Relaxed structures from a DFT study of the etch step HBr(g) → Br (on 1 Ir) + H (on 1 O) (HBr splitting its H-Br bond, starting over Ir and O) on Ir(111), with a quarter layer of O in fcc hollows (2×2)

They can include metastable forms and reference structures, such as a clean host or a free molecule. Learned potentials proposed many of the starting structures, and made any amorphous part.

A slab (Ir64O4), relaxed in r2SCAN+rVV10 with the first 32 atoms held:
68
Lattice="10.8437 0 0 -5.4218 9.3909 0 0 0 22.5" pbc="T T F"
Ir 0 1.565 6
Ir 2.711 1.565 6
Ir 5.422 1.565 6
Ir 8.133 1.565 6
Ir -1.355 3.913 6
Ir 1.355 3.913 6
Ir 4.066 3.913 6
Ir 6.777 3.913 6
Ir -2.711 6.261 6
Ir 0 6.261 6
Ir 2.711 6.261 6
Ir 5.422 6.261 6
Ir -4.066 8.608 6
Ir -1.355 8.608 6
Ir 1.355 8.608 6
Ir 4.066 8.608 6
Ir 1.355 0.783 8.213
Ir 4.066 0.783 8.213
Ir 6.777 0.783 8.213
Ir 9.488 0.783 8.213
Ir 0 3.13 8.213
Ir 2.711 3.13 8.213
Ir 5.422 3.13 8.213
Ir 8.133 3.13 8.213
Ir -1.356 5.478 8.213
Ir 1.355 5.478 8.213
Ir 4.066 5.478 8.213
Ir 6.777 5.478 8.213
Ir -2.711 7.826 8.213
Ir 0 7.826 8.213
Ir 2.711 7.826 8.213
Ir 5.422 7.826 8.213
Ir 1.353 2.348 10.398
Ir 6.775 2.349 10.399
Ir -1.357 2.352 10.381
Ir 4.065 2.351 10.381
Ir -2.709 4.694 10.381
Ir -0.003 4.694 10.381
Ir 2.714 4.694 10.382
Ir 5.418 4.694 10.382
Ir -4.067 7.047 10.382
Ir -1.357 7.044 10.399
Ir 1.355 7.047 10.381
Ir 4.065 7.044 10.399
Ir -5.42 9.39 10.381
Ir -2.714 9.39 10.382
Ir 0.002 9.389 10.382
Ir 2.708 9.389 10.381
Ir 0.066 1.6 12.639
Ir 2.649 1.601 12.636
Ir 5.489 1.6 12.639
Ir 8.072 1.6 12.635
Ir 1.359 3.839 12.638
Ir 6.781 3.837 12.639
Ir -1.352 3.911 12.561
Ir 4.071 3.911 12.562
Ir -2.644 6.295 12.639
Ir -0.06 6.296 12.635
Ir 2.777 6.296 12.638
Ir 5.361 6.296 12.635
Ir -1.352 8.533 12.639
Ir 4.069 8.533 12.638
Ir -4.062 8.606 12.561
Ir 1.359 8.607 12.561
O 4.069 0.781 13.824
O 9.491 0.781 13.826
O 1.359 5.477 13.826
O 6.78 5.476 13.825
